Relaxed structures: amorphous SiO2/HfO2 with an oxide layer of 50% Li and 50% Tm

Each slab has the added oxide between SiO2 below and HfO2 above. Learned potentials melted, quenched and relaxed it. DFT then relaxed only its middle, for up to 12 steps.

A slab (Hf24Li4O104Si24Tm4), relaxed in r2SCAN:
160
Lattice="10.5 0 0 0 10.5 0 0 0 28" pbc="T T F"
O 3.696 0.195 5.194
O 1.957 2.213 5.231
O 0.95 10.071 5.28
O 6.264 9.827 5.394
O 7.103 7.134 5.567
O 8.821 9.131 5.577
Si 2.177 0.62 5.654
O 6.562 4.452 5.662
O 1.336 4.87 5.748
O 9.173 5.46 5.657
O 0.394 7.495 5.909
Si 5.102 0.3 6.05
O 3.919 3.954 6.006
Si 7.304 8.705 6.022
Si 2.313 3.588 6.098
Si 7.601 5.665 6.104
Si 10.387 9.056 6.064
O 5.554 1.892 6.17
Si 0.138 5.901 6.258
Si 5.445 3.518 6.464
O 2.238 0.575 7.262
O 4.855 10.169 7.534
O 2.057 3.175 7.645
O 6.982 8.707 7.635
O 10.259 9.547 7.607
O 7.612 5.646 7.726
O 0.058 5.784 7.873
O 5.776 3.847 8.054
Si 1.889 1.726 8.33
O 4.657 7.613 8.439
Si 5.565 8.991 8.4
O 0.335 1.472 8.726
Si 6.919 4.729 8.858
O 2.507 5.997 8.886
Si 10.296 10.442 8.936
Si 0.907 5.85 9.239
O 7.823 3.36 9.268
O 8.787 0.562 9.376
O 2.87 1.77 9.598
Si 3.651 6.979 9.65
O 5.883 9.702 9.795
Si 8.265 1.99 10.037
Li 3.147 4.404 10.101
O 6.624 5.708 10.059
O 0.463 7.142 10.105
O 0.706 4.506 10.154
O 2.814 8.29 10.174
O 0.601 9.757 10.152
O 4.127 6.006 10.837
Si 1.299 8.372 10.752
O 7.001 1.462 10.977
O 9.482 2.574 10.999
Si 5.921 0.171 11.084
O 8.909 5.214 11.125
Si 3.175 1.765 11.234
Si 10.1 4.121 11.343
O 4.508 0.84 11.41
Si 7.452 5.799 11.468
O 3.606 3.316 11.577
O 8.932 9.506 11.849
O 1.921 1.226 12.017
O 7.433 7.276 12.05
Tm 10.406 0.57 12.257
O 1.304 8.427 12.34
O 6.32 9.657 12.258
O 6.665 4.762 12.438
Si 7.706 8.81 12.542
O 0.12 4.157 12.813
Hf 4.631 4.616 12.782
Tm 7.328 2.635 13.541
O 9.197 1.616 13.563
O 10.062 7.137 13.949
Si 0.614 8.331 13.875
O 5.291 3.354 14.026
O 0.07 9.869 14.006
O 7.665 8.859 14.204
O 4.246 5.858 14.319
O 6.799 0.782 14.468
Tm 10.204 5.129 14.697
O 8.189 3.899 15.001
O 1.738 5.343 15.001
O 1.739 8.302 15.04
Li 3.232 9.505 15.027
Si 6.531 9.799 15
Li 6.456 4.871 15.132
Tm 9.111 0.322 15.21
O 5.109 9.116 15.224
Si 3.178 5.651 15.534
O 7.305 9.838 16.483
O 3.625 4.504 16.612
O 3.25 6.886 16.7
O 9.674 1.646 16.751
O 10.144 4.315 16.792
O 10.113 9.531 16.784
O 6.502 4.467 16.913
O 3.326 1.845 16.996
O 6.648 1.944 16.996
O 10.116 7.01 16.98
O 6.698 7.269 17.012
O 3.121 9.456 16.989
Hf 8.379 3.299 17.056
Hf 1.336 8.366 17.141
Hf 4.857 8.327 17.189
Li 1.553 3.052 17.412
Hf 4.939 3.053 17.363
Hf 8.501 8.288 17.408
Hf 3.096 0.515 18.425
Hf 10.284 5.559 18.43
O 5.169 9.833 18.396
Hf 6.803 0.577 18.482
Hf 10.183 0.57 18.451
Hf 3.179 5.617 18.528
Hf 6.638 5.739 18.485
O 1.539 4.556 18.601
O 8.403 4.617 18.616
O 1.324 9.808 18.588
O 8.441 9.8 18.746
O 1.524 7.098 18.809
O 1.37 1.766 18.89
O 8.439 1.902 18.94
O 4.886 4.496 18.851
O 4.85 7.09 18.864
O 4.963 1.791 18.98
O 8.398 7.076 18.975
O 3.171 0.686 20.588
O 6.676 0.686 20.588
O 10.175 0.686 20.589
O 3.179 5.937 20.588
O 6.681 5.936 20.585
O 10.176 5.935 20.587
O 3.18 3.214 20.788
O 6.682 3.215 20.785
O 10.179 3.214 20.786
O 3.179 8.465 20.782
O 6.678 8.464 20.78
O 10.179 8.464 20.782
Hf 1.428 2.102 21.074
Hf 4.931 2.104 21.073
Hf 8.429 2.102 21.074
Hf 1.429 7.353 21.07
Hf 4.928 7.353 21.068
Hf 8.428 7.352 21.067
Hf 3.18 4.688 22.175
Hf 6.682 4.691 22.172
Hf 10.179 4.688 22.174
Hf 3.177 9.939 22.173
Hf 6.677 9.937 22.172
Hf 10.177 9.938 22.173
O 1.426 0.734 22.547
O 4.926 0.735 22.544
O 8.427 0.735 22.549
O 1.43 5.983 22.543
O 4.931 5.984 22.542
O 8.429 5.987 22.545
O 1.428 3.542 22.602
O 4.932 3.544 22.599
O 8.43 3.545 22.599
O 1.428 8.793 22.595
O 4.928 8.792 22.596
O 8.426 8.794 22.592

A slab (Hf24Li4O104Si24Tm4), relaxed in r2SCAN:
160
Lattice="10.5 0 0 0 10.5 0 0 0 28" pbc="T T F"
O 8.274 3.358 5.039
O 6.327 1.685 5.12
O 5.627 4.313 5.354
O 10.084 5.055 5.448
O 4.597 10.316 5.48
O 1.891 0.118 5.579
Si 6.782 3.162 5.611
O 0.167 2.249 5.753
Si 9.652 3.538 5.895
O 1.067 7.062 5.901
O 9.02 7.674 5.92
O 9.786 10.264 5.88
Si 5.993 0.391 6.048
O 7.184 9.766 5.982
O 3.271 8.268 6.12
O 3.303 5.57 6.195
Si 3.222 9.884 6.2
Si 0.534 0.724 6.283
Si 10.114 6.482 6.258
Si 8.67 9.215 6.411
Si 4.653 4.762 6.62
Si 2.508 6.942 6.612
O 6.888 3.154 7.239
O 4.352 3.371 7.456
O 9.363 3.619 7.478
O 5.704 0.952 7.572
O 5.41 5.811 7.586
O 3.261 10.345 7.752
O 0.81 0.624 7.912
O 9.987 6.098 7.85
Si 5.638 2.513 8.045
O 8.748 9.251 8.032
O 2.224 7.022 8.205
Si 9.175 4.836 8.517
O 6.569 7.898 8.53
Si 2.168 0.381 8.802
O 7.698 5.417 8.781
Si 6.348 6.304 8.786
Si 7.78 8.738 9.192
O 2.478 1.854 9.538
O 6.069 2.665 9.61
Si 1.864 6.923 9.73
O 9.717 4.178 9.857
O 7.177 10.039 9.922
O 1.522 5.396 10.009
O 2.216 9.862 10.052
O 5.55 5.906 10.168
O 8.491 7.689 10.228
O 0.567 7.779 10.233
O 3.135 7.482 10.532
O 3.59 4.033 10.761
Si 0.375 4.648 10.846
Si 2.61 2.728 10.954
Si 3.215 9.025 11.019
O 4.788 9.427 10.954
Si 9.796 7.338 11.112
Si 6.543 2.641 11.204
Si 6.212 10.13 11.216
Si 4.787 5.021 11.354
O 1.127 3.376 11.476
O 6.017 1.148 11.674
O 10.101 5.841 11.708
O 8.03 2.754 11.845
O 5.814 3.886 11.917
O 3.029 1.765 12.147
O 6.998 9.18 12.313
O 9.145 0.314 12.426
O 9.625 8.265 12.434
O 4.416 5.982 12.593
O 2.786 9.067 12.562
Si 8.527 9.416 12.893
Li 0.92 8.814 13.154
Hf 8.627 1.827 13.562
Tm 4.692 7.836 13.713
Tm 3.093 0.53 13.814
O 4.85 9.977 14.232
O 7.153 1.16 14.522
O 8.455 9.293 14.463
Li 8.124 7.417 14.648
O 1.522 9.813 14.753
O 0.646 7.394 14.951
O 6.347 7.91 15.002
O 9.969 1.55 15.055
O 3.254 7.661 15.285
O 3.13 2.015 15.357
O 0.446 4.162 15.4
Tm 2.679 4.13 15.485
Si 1.805 8.404 15.458
Hf 6.42 9.982 15.477
Li 9.668 10.107 15.665
O 8.604 6.367 16.068
Hf 10.479 5.917 16.181
Hf 10.423 2.352 16.807
O 4.544 3.804 16.859
O 2.128 5.723 16.859
O 7.995 9.457 16.879
O 5.495 0.897 16.975
O 1.776 8.563 17.085
O 1.844 3.05 17.244
O 8.657 3.098 17.153
O 5.159 6.213 17.175
Tm 6.964 7.337 17.185
O 5.162 8.829 17.152
Hf 3.796 2.001 17.281
Hf 3.55 7.254 17.531
Li 7.019 2.046 17.726
O 0.009 0.504 17.803
O 10.376 5.516 18.157
O 3.29 0.463 18.503
Hf 5.226 4.715 18.618
O 7.169 5.72 18.591
Hf 8.617 4.38 18.721
Hf 1.764 4.532 18.7
Hf 1.582 9.784 18.705
Hf 8.625 9.903 18.704
Hf 5.36 10.047 18.698
O 7.098 0.61 18.962
O 3.424 5.795 19.002
O 3.539 3.209 19.131
O 6.807 3.315 19.131
O 3.349 8.511 19.147
O 6.986 8.55 19.131
O 10.499 3.23 19.152
O 10.386 8.734 19.178
O 1.683 4.438 20.795
O 5.185 4.442 20.796
O 8.676 4.442 20.797
O 1.683 9.687 20.79
O 5.184 9.69 20.792
O 8.675 9.691 20.791
O 1.687 1.911 20.986
O 5.188 1.914 20.991
O 8.686 1.915 20.989
O 1.686 7.161 20.988
O 5.186 7.163 20.992
O 8.685 7.164 20.989
Hf 3.437 3.027 21.277
Hf 6.936 3.032 21.28
Hf 10.437 3.027 21.277
Hf 3.438 8.276 21.274
Hf 6.935 8.281 21.277
Hf 10.436 8.275 21.273
Hf 1.686 0.439 22.373
Hf 5.187 0.441 22.377
Hf 8.685 0.442 22.375
Hf 1.686 5.69 22.378
Hf 5.187 5.691 22.381
Hf 8.684 5.692 22.381
O 10.435 4.396 22.748
O 3.435 9.645 22.745
O 10.434 9.646 22.743
O 3.436 1.586 22.803
O 6.937 1.588 22.804
O 10.438 1.587 22.802
O 3.436 4.396 22.751
O 6.934 4.398 22.759
O 3.435 6.838 22.805
O 6.937 6.84 22.806
O 10.437 6.838 22.803
O 6.934 9.647 22.753

A slab (Hf24Li4O104Si24Tm4), relaxed in r2SCAN:
160
Lattice="10.5 0 0 0 10.5 0 0 0 29" pbc="T T F"
O 10.432 10.447 5.4
O 2.629 0.649 5.501
O 0.204 5.222 5.498
O 7.85 9.579 5.524
O 2.8 4.302 5.618
O 0.784 2.546 5.679
O 5.471 4.987 5.73
O 8.093 5.905 5.689
O 6.049 7.687 5.883
O 9.876 7.841 5.852
O 5.212 10.276 5.897
Si 1.084 0.961 5.982
Si 1.238 4.073 6.08
Si 9.383 9.387 6.093
O 4.524 2.376 6.214
Si 6.55 6.152 6.197
Si 9.622 6.257 6.199
Si 4.257 4.004 6.313
Si 6.425 9.243 6.281
Si 4.026 0.804 6.37
O 1.032 0.646 7.57
O 1.184 4.244 7.691
O 9.28 9.691 7.699
O 6.723 6.075 7.791
O 9.85 6.064 7.818
O 3.598 0.367 7.903
O 4.113 4.438 7.871
O 6.734 9.429 7.884
Si 8.024 10.09 8.647
Si 2.177 0.593 8.692
O 7.815 1.216 8.738
Si 0.467 5.274 8.711
O 5.628 2.714 9.017
Si 4.708 4.005 9.29
Si 6.676 6.221 9.404
O 1.561 6.036 9.614
O 1.834 9.72 9.55
O 2.178 1.753 9.768
Si 6.764 1.896 9.797
O 10.134 4.454 9.912
O 5.586 5.162 9.923
O 6.157 7.637 9.976
O 8.201 9.576 10.136
O 8.039 5.901 10.202
O 3.594 3.717 10.415
O 6.197 0.709 10.718
O 7.338 2.979 10.827
Li 3.334 8.297 10.786
O 10.36 0.656 10.87
Si 0.993 9.934 10.926
Si 9.268 5.276 11.027
Si 2.886 2.406 11.073
O 10.323 8.838 11.322
Si 9.171 10.064 11.307
Si 6.045 7.908 11.603
O 4.948 9.187 11.567
O 3.959 1.359 11.732
Tm 1.763 5.501 11.752
Si 5.2 0.282 11.919
O 10.181 6.28 11.879
O 1.803 3.012 12.088
O 2.106 9.969 12.058
O 5.16 6.68 12.184
O 8.826 4.255 12.254
O 2.426 7.438 12.319
Si 7.418 3.417 12.386
O 7.423 7.979 12.369
O 8.651 10.313 12.755
O 6.209 4.315 12.98
O 3.61 4.741 12.972
Si 5.034 5.474 13.244
Si 2.23 8.761 13.224
Tm 9.368 7.932 13.312
O 5.793 0.299 13.417
O 7.795 2.226 13.361
Tm 10.137 2.587 13.548
O 0.873 4.612 13.909
O 0.812 8.838 13.997
O 3.473 9.268 14.096
Hf 2.734 3.271 14.241
O 1.434 1.757 14.448
Hf 7.626 0.372 14.62
O 4.308 2.123 14.703
O 5.136 5.979 14.767
O 9.495 1.131 15.045
O 9.623 6.475 15.026
O 8.654 9.121 15.043
Li 6.044 3.043 15.055
Hf 4.285 0.213 15.206
O 9.399 3.761 15.209
Si 10.429 5.036 15.208
Tm 0.692 10.421 15.559
O 3.037 4.327 15.793
O 6.024 10.355 16.029
O 7.278 1.991 16.051
O 2.239 7.212 16.17
Hf 3.838 6.027 16.314
O 2.733 10.416 16.5
O 0.677 4.946 16.613
Hf 9.069 7.775 16.626
Hf 9.245 2.316 16.892
O 7.211 7.946 17.061
O 0.166 8.952 17.164
O 0.61 1.44 17.291
Hf 6.498 1.062 17.823
O 4.652 5.046 17.843
O 4.13 7.765 17.767
O 4.401 1.588 17.871
Hf 2.082 8.16 17.886
O 8.515 0.827 17.991
O 9.407 6.552 18.139
Hf 2.425 1.161 18.185
O 9.254 3.697 18.276
Hf 0.109 5.144 18.493
Li 10.147 0.028 18.59
Hf 5.959 7.909 18.57
O 6.485 2.898 18.654
O 1.632 6.545 18.948
O 2.475 2.998 19.05
Hf 4.646 3.547 19.015
O 6.467 9.881 19.026
Li 7.634 4.394 19.103
O 1.839 9.961 19.055
O 6.898 6.346 19.316
O 0.242 4.752 20.605
O 5.412 8.181 20.582
O 5.359 4.512 20.687
O 0.239 1.148 20.757
O 0.227 8.183 20.812
O 2.7 8.229 20.81
O 5.512 1.264 20.867
O 2.778 4.767 20.869
O 2.718 1.111 20.955
Hf 1.877 2.975 21.097
Hf 1.671 6.43 21.116
Hf 6.704 9.924 21.103
O 7.973 4.468 21.159
Hf 1.589 9.926 21.18
Hf 6.914 6.294 21.286
O 7.949 8.32 21.33
O 8.023 0.836 21.755
Hf 6.825 2.773 22.245
Hf 4.188 8.202 22.224
Hf 9.552 4.653 22.343
Hf 4.307 4.903 22.378
Hf 9.61 7.995 22.381
Hf 4.239 1.016 22.477
Hf 9.784 1.316 22.476
O 3.464 2.98 22.547
O 0.548 2.979 22.623
O 0.357 6.405 22.685
O 3.044 6.52 22.714
O 5.536 6.732 22.66
O 5.483 9.739 22.673
O 8.417 6.346 22.804
O 2.933 9.863 22.786
O 10.456 9.89 22.829
O 8.635 2.925 23.185
O 5.996 4.259 23.165
O 5.765 1.706 23.485

A slab (Hf24Li4O104Si24Tm4), relaxed in r2SCAN:
160
Lattice="10.5 0 0 0 10.5 0 0 0 28" pbc="T T F"
O 8.019 7.15 5.178
O 6.321 9.27 5.284
O 5.318 6.712 5.43
O 8.17 0.663 5.633
O 4.869 4.063 5.571
O 5.598 1.404 5.805
O 0.346 6.641 5.825
Si 6.573 7.713 5.756
O 3.066 2.214 5.983
Si 6.651 0.181 6.07
O 2.818 5.676 6.077
O 0.367 1.914 6.221
Si 4.449 5.534 6.171
Si 9.285 6.987 6.217
Si 4.62 2.615 6.303
O 8.524 3.012 6.403
Si 9.27 1.555 6.499
O 1.88 10.378 6.549
Si 1.857 1.486 6.78
Si 1.638 6.504 6.827
O 9.398 8.479 6.869
O 8.886 5.684 7.099
O 2.342 7.92 7.147
O 6.735 7.722 7.376
Si 8.494 4.187 7.515
O 6.513 10.289 7.668
O 9.37 0.597 7.822
O 4.791 5.529 7.766
Si 1.972 9.331 7.782
O 4.869 2.918 7.905
Si 9.541 9.507 8.125
O 7.057 4.287 8.216
O 1.124 5.967 8.294
O 2.27 1.735 8.368
O 9.59 3.572 8.543
Si 6.81 8.898 8.486
Si 5.484 4.293 8.56
O 0.569 9.319 8.618
O 3.149 9.835 8.774
Li 4.288 7.07 8.986
O 8.307 9.009 9.082
Si 2.88 0.776 9.549
O 5.633 8.414 9.507
Si 1.578 5.8 9.848
Si 10.161 3.726 10.067
O 1.215 4.236 10.115
O 5.424 4.52 10.146
O 4.273 1.273 10.151
O 3.026 6.373 10.16
O 1.829 0.745 10.803
O 10.114 2.308 10.777
O 0.552 6.687 10.777
O 9.287 4.798 10.929
O 9.867 10.197 10.946
Si 5.216 8.774 11.098
Si 0.239 0.95 11.331
Li 2.14 7.905 11.332
O 3.672 9.118 11.323
O 6.118 10.149 11.267
Si 5.235 1.02 11.446
O 6.249 2.309 11.433
Si 5.628 3.796 11.617
Li 4.052 5.988 11.721
Si 9.918 6.041 11.798
O 5.57 7.464 11.949
O 4.069 3.721 12.074
O 8.819 7.189 12.111
O 6.445 4.662 12.709
Tm 9.841 9.068 12.712
O 1.356 8.64 12.821
O 4.547 0.875 12.879
Tm 2.597 10.27 12.915
O 0.471 0.909 12.954
O 0.104 5.611 13.185
O 3.046 5.561 13.43
Tm 7.017 6.923 13.404
Si 3.356 3.936 13.549
Li 6.439 0.65 13.665
O 2.072 3.017 13.741
O 7.996 9.843 13.688
O 8.193 5.453 14.623
O 4.449 3.729 14.726
O 3.782 8.752 14.667
Hf 6.392 4.231 14.844
O 5.478 6.15 14.811
Hf 0.7 2.046 14.868
O 6.762 2.175 14.866
Hf 3.468 6.795 14.922
O 1.951 0.414 15.001
O 9.246 1.858 15.042
O 9.464 8.141 15
Hf 10.1 5.889 15.095
Si 8.15 9.126 15.127
O 6.897 8.147 15.282
O 0.346 4.002 15.639
O 1.54 6.912 15.648
Si 7.907 1.574 15.846
Hf 3.217 10.005 16.105
O 7.986 10.408 16.222
O 4.233 1.022 16.699
O 6.907 4.767 16.785
O 3.999 6.475 16.871
O 0.56 1.766 17.023
Tm 6.178 6.932 16.954
O 10.3 5.843 17.26
O 7.468 2.024 17.358
O 2.119 9.223 17.492
Hf 1.076 7.39 17.592
Hf 0.424 3.802 17.662
O 2.526 3.643 18.046
O 6.628 8.736 17.96
O 10.2 8.739 18.013
Hf 0.465 0.048 18.367
Hf 3.893 1.932 18.374
Hf 7.274 10.455 18.41
O 5.125 3.51 18.457
Hf 7.209 3.825 18.481
Hf 3.865 5.195 18.468
O 9.177 3.721 18.554
O 9.156 0.667 18.942
O 5.714 5.996 18.916
O 2.173 6.319 18.91
O 5.634 0.941 18.98
O 2.195 0.993 18.977
O 0.409 4.862 20.563
O 3.905 4.863 20.565
O 7.414 4.865 20.565
O 0.404 10.113 20.557
O 3.914 10.114 20.559
O 7.409 10.115 20.558
O 0.413 2.141 20.746
O 3.908 2.142 20.751
O 7.41 2.141 20.751
O 0.41 7.387 20.756
O 3.909 7.389 20.753
O 7.408 7.39 20.754
Hf 2.159 1.023 21.037
Hf 5.659 1.024 21.039
Hf 9.161 1.022 21.038
Hf 2.159 6.27 21.048
Hf 5.658 6.273 21.045
Hf 9.159 6.271 21.048
Hf 0.412 3.606 22.144
Hf 3.908 3.606 22.146
Hf 7.412 3.606 22.144
Hf 0.409 8.857 22.142
Hf 3.91 8.858 22.142
Hf 7.409 8.861 22.143
O 2.155 4.897 22.521
O 5.66 4.9 22.516
O 9.164 4.899 22.522
O 2.157 10.147 22.505
O 5.661 10.153 22.514
O 9.158 10.151 22.513
O 2.159 2.453 22.571
O 5.659 2.459 22.567
O 9.163 2.457 22.564
O 2.162 7.707 22.574
O 5.658 7.71 22.571
O 9.157 7.709 22.571

A slab (Hf24Li4O104Si24Tm4), relaxed in r2SCAN:
160
Lattice="10.5 0 0 0 10.5 0 0 0 29" pbc="T T F"
O 5.676 0.878 5.48
O 5.989 3.707 5.612
O 4.788 8.552 5.695
O 7.83 5.786 5.887
O 5.156 6.067 6.242
O -0.001 6.681 6.334
Si 5.198 10.013 6.299
Si 5.959 2.256 6.362
Si 6.423 5.077 6.388
O 2.629 6.923 6.374
Si 4.192 7.309 6.602
Si 8.938 6.659 6.742
O 8.448 8.192 6.735
O 2.158 2.069 6.756
O 1.403 4.589 6.751
O 8.978 0.225 6.97
O 7.445 2.252 6.985
O 3.774 10.405 6.968
Si 1.363 6.176 7.074
O 10.113 2.678 7.278
O 6.44 9.789 7.32
Si 1.163 3.161 7.438
O 4.737 2.256 7.462
Si 8.029 9.513 7.528
Si 3.377 1.341 7.552
Si 8.837 1.728 7.582
O 6.666 4.734 7.982
O 4.245 7.67 8.199
O 8.926 6.031 8.252
O 1.363 6.406 8.702
O 6.693 7.176 8.823
Si 7.486 5.762 8.936
O 2.813 1.052 9.049
O 1.645 3.34 8.993
O 8.263 9.516 9.138
O 8.643 1.626 9.19
Si 5.213 7.354 9.44
Si 2.574 2.413 9.967
O 3.931 3.304 10.226
O 4.803 5.93 10.17
Si 1.275 6.272 10.326
O 7.717 5.127 10.379
O 5.197 8.595 10.481
Si 8.964 1.732 10.729
Tm 7.091 9.658 10.829
Si 3.946 4.781 10.949
O 10.315 5.715 10.871
O 10.206 0.753 11.044
O 2.4 5.247 10.97
O 1.556 7.692 11.024
O 9.196 3.25 11.32
Li 3.304 8.741 11.313
O 7.592 1.262 11.421
O 1.954 2.015 11.391
Si 9.007 4.925 11.396
Si 0.905 0.993 12.133
O 4.66 4.477 12.416
O 1.559 10.132 12.567
O 7.322 8.697 12.704
Tm 7.131 3.105 12.782
O 8.337 5.149 12.818
Tm 1.145 8.149 13.03
O 3.497 8.209 13.173
Li 5.473 8.474 13.295
O 6.137 1.406 13.44
O 0.16 1.74 13.367
O 9.687 8.127 13.836
O 0.233 4.367 13.922
Si 4.651 4.65 14.074
Si 8.186 8.656 14.1
Si 10.15 2.901 14.335
Li 9.013 5.961 14.437
O 4.758 6.246 14.37
O 2.049 6.486 14.394
O 8.523 2.868 14.533
O 6.013 3.903 14.516
Si 3.484 7.258 14.472
Si 6.589 0.518 14.648
O 8.054 10.219 14.699
O 3.359 4.112 14.848
O 5.477 9.814 14.752
O 7.516 7.71 15.249
Hf 1.505 4.668 15.421
O 0.453 2.753 15.743
O 3.566 8.111 15.838
O 3.493 1.097 16.042
O 6.627 1.328 16.073
Hf 7.219 3.375 16.229
O 7.567 5.312 16.256
O 0.311 5.977 16.325
Hf 4.366 9.842 16.339
Li 7.547 10.416 16.884
Hf 7.167 7.031 17.127
O 5.998 8.892 17.358
O 5.516 3.457 17.514
O 2.132 3.709 17.469
O 1.644 8.917 17.544
Hf 3.753 2.209 17.635
O 8.831 3.186 17.593
O 8.998 8.003 17.702
Tm 0.311 2.124 17.791
Hf 0.479 7.231 17.785
O 5.213 6.392 17.924
O 2.439 6.429 18.114
O 4.57 0.41 18.278
O 2.152 1.236 18.514
Si 3.889 6.864 18.743
O 7.534 0.166 18.8
O 10.335 0.241 18.755
O 7.465 5.664 18.867
O 0.156 5.655 19.091
Hf 8.931 4.365 19.242
Hf 5.666 4.546 19.239
Hf 5.857 9.713 19.218
Hf 1.671 9.94 19.154
Hf 2.018 4.636 19.285
Hf 8.951 9.34 19.278
O 3.906 8.334 19.484
O 3.811 3.189 19.61
O 0.33 3.21 19.668
O 0.302 8.366 19.742
O 7.226 3.292 19.804
O 7.241 8.277 19.783
O 3.877 5.673 19.867
O 2.041 4.3 21.357
O 5.538 4.303 21.356
O 9.032 4.304 21.357
O 2.039 9.55 21.357
O 5.539 9.554 21.358
O 9.032 9.555 21.358
O 2.044 1.774 21.549
O 2.045 7.025 21.55
O 5.544 1.777 21.554
O 9.044 1.778 21.554
O 5.545 7.027 21.555
O 9.043 7.029 21.554
Hf 0.294 2.891 21.841
Hf 3.794 2.892 21.841
Hf 7.293 2.894 21.844
Hf 0.294 8.141 21.841
Hf 3.795 8.141 21.842
Hf 7.293 8.144 21.846
Hf 2.044 0.305 22.941
Hf 5.544 0.306 22.944
Hf 9.043 0.308 22.943
Hf 2.044 5.554 22.939
Hf 5.544 5.554 22.943
Hf 9.043 5.557 22.942
O 0.291 4.262 23.309
O 3.794 4.261 23.312
O 7.289 4.264 23.316
O 0.291 9.512 23.311
O 3.794 9.511 23.314
O 7.289 9.515 23.318
O 0.296 1.453 23.367
O 3.792 1.453 23.368
O 7.295 1.456 23.369
O 0.296 6.702 23.367
O 3.793 6.703 23.368
O 7.295 6.706 23.37

A slab (Hf24Li4O104Si24Tm4), relaxed in r2SCAN:
160
Lattice="10.5 0 0 0 10.5 0 0 0 28" pbc="T T F"
O 1.223 1.496 5.182
O 0.797 4.043 5.175
O 8.543 4.627 5.151
O 10.306 6.548 5.173
O 5.775 4.204 5.412
O 3.434 2.932 5.467
O 0.224 9.252 5.511
Si 10.056 5 5.656
Si 1.808 2.898 5.791
Si 1.114 0.074 5.964
Si 7.151 4.893 5.975
O 6.842 6.506 6.007
O 2.092 7.518 6.003
O 2.669 10.062 6.017
Si 0.482 7.724 6.055
O 4.549 8.046 6.313
Si 4.738 3.371 6.369
Si 3.081 8.616 6.651
Si 5.918 7.465 6.944
O 5.706 2.26 7.14
O 0.391 0.531 7.332
O 10.038 4.964 7.287
O 1.788 3.089 7.429
O 7.397 4.171 7.422
O 6.677 8.809 7.426
O 8.363 1.619 7.517
O 4.088 4.281 7.566
O 0.072 7.45 7.631
Si 7.131 2.637 7.906
Si 9.507 0.617 8.139
O 5.611 6.534 8.237
O 2.691 8.867 8.216
O 8.942 9.605 8.244
Si 2.647 4.184 8.301
O 1.87 5.605 8.291
Si 0.286 5.98 8.311
Si 7.537 9.067 8.772
O 6.761 2.669 9.471
O 9.868 1.097 9.638
O 6.972 10.312 9.645
O 2.656 3.49 9.744
O 9.262 3.656 9.726
O 10.081 6.094 9.729
Si 6.236 6.491 9.75
O 7.327 7.822 9.841
Si 3.017 9.093 9.812
O 4.609 9.444 9.998
O 7.446 5.432 10.097
Si 8.994 5.097 10.395
O 2.317 10.466 10.354
Si 9.609 2.34 10.607
O 5.075 6.485 10.818
O 2.494 7.914 10.789
Si 5.804 10.188 10.785
Si 6.74 2.428 11.062
Si 2.028 3.228 11.198
O 0.481 2.763 11.337
O 5.695 1.212 11.352
O 8.288 2.079 11.534
Li 0.734 8.657 11.605
O 6.187 3.692 11.892
Si 2.305 0.333 11.96
O 2.743 1.957 11.96
O 9.455 5.111 11.962
O 9.582 7.689 12.028
O 6.326 9.278 12.011
O 2.486 4.463 12.091
Tm 3.376 6.494 12.216
Hf 7.613 7.879 12.38
O 0.927 10.302 12.538
Si 10.112 6.346 12.846
O 3.569 10.221 12.794
O 6.82 6.214 12.863
Si 6.186 4.738 13.172
O 1.177 6.459 13.169
O 4.622 4.987 13.528
Tm 3.282 3.168 13.838
O 9.267 6.323 14.247
O 8.037 8.774 14.161
O 7.113 4.021 14.285
Li 0.555 10.338 14.315
O 3.345 7.783 14.352
O 2.134 1.348 14.664
Hf 3.691 9.681 14.691
Li 6.508 2.265 14.836
O 7.914 0.896 14.961
O 1.732 4.076 15.012
O 5.655 9.842 14.965
Si 7.25 9.928 15.038
O 4.732 2.713 15.352
Tm 1.88 6.365 15.354
O 0.634 8.487 15.357
Tm 8.482 4.675 15.746
Hf 9.265 7.784 15.789
Hf 1.109 2.411 15.972
O 0.12 0.445 16.392
O 9.536 2.867 16.467
O 10.441 5.92 16.467
O 7.908 9.405 16.485
O 7.866 6.587 16.564
O 3.059 10.13 16.633
O 3.551 5.416 16.698
Hf 8.735 1.067 16.953
Hf 4.791 3.781 16.972
O 6.708 4.348 17.089
Hf 1.198 9.408 17.24
O 6.809 1.098 17.406
O 2.316 2.437 17.448
O 2.078 7.558 17.506
O 10.002 8.216 17.779
O 6.068 7.87 18.139
Hf 6.887 6.089 18.288
Hf 6.788 9.741 18.333
Hf 3.403 1.004 18.377
O 4.721 2.534 18.448
Hf 3.332 6.356 18.439
Hf 10.479 6.386 18.409
O 8.612 10.45 18.831
O 5.066 5.309 18.884
O 1.681 5.357 18.917
O 8.749 5.455 18.886
O 1.734 10.376 18.91
Li 6.46 2.225 18.968
O 4.999 10.333 18.952
O 3.382 1.258 20.553
O 6.887 1.259 20.553
O 10.376 1.262 20.558
O 3.392 6.513 20.558
O 6.886 6.511 20.562
O 10.385 6.514 20.567
O 3.386 3.985 20.744
O 6.885 3.984 20.753
O 10.383 3.988 20.756
O 3.382 9.233 20.752
O 6.885 9.231 20.754
O 10.381 9.233 20.759
Hf 1.636 5.104 21.042
Hf 5.136 5.102 21.041
Hf 8.633 5.103 21.048
Hf 5.134 10.347 21.035
Hf 1.632 10.351 21.041
Hf 8.632 10.351 21.042
Hf 3.384 2.515 22.135
Hf 6.883 2.511 22.139
Hf 10.382 2.515 22.142
Hf 3.385 7.764 22.145
Hf 6.883 7.763 22.149
Hf 10.383 7.767 22.152
O 1.631 1.223 22.509
O 5.135 1.219 22.504
O 8.629 1.22 22.515
O 1.642 6.472 22.517
O 5.135 6.469 22.518
O 8.633 6.471 22.524
O 1.637 3.664 22.564
O 5.131 3.661 22.565
O 8.631 3.662 22.572
O 1.633 8.915 22.573
O 5.133 8.913 22.568
O 8.631 8.915 22.576
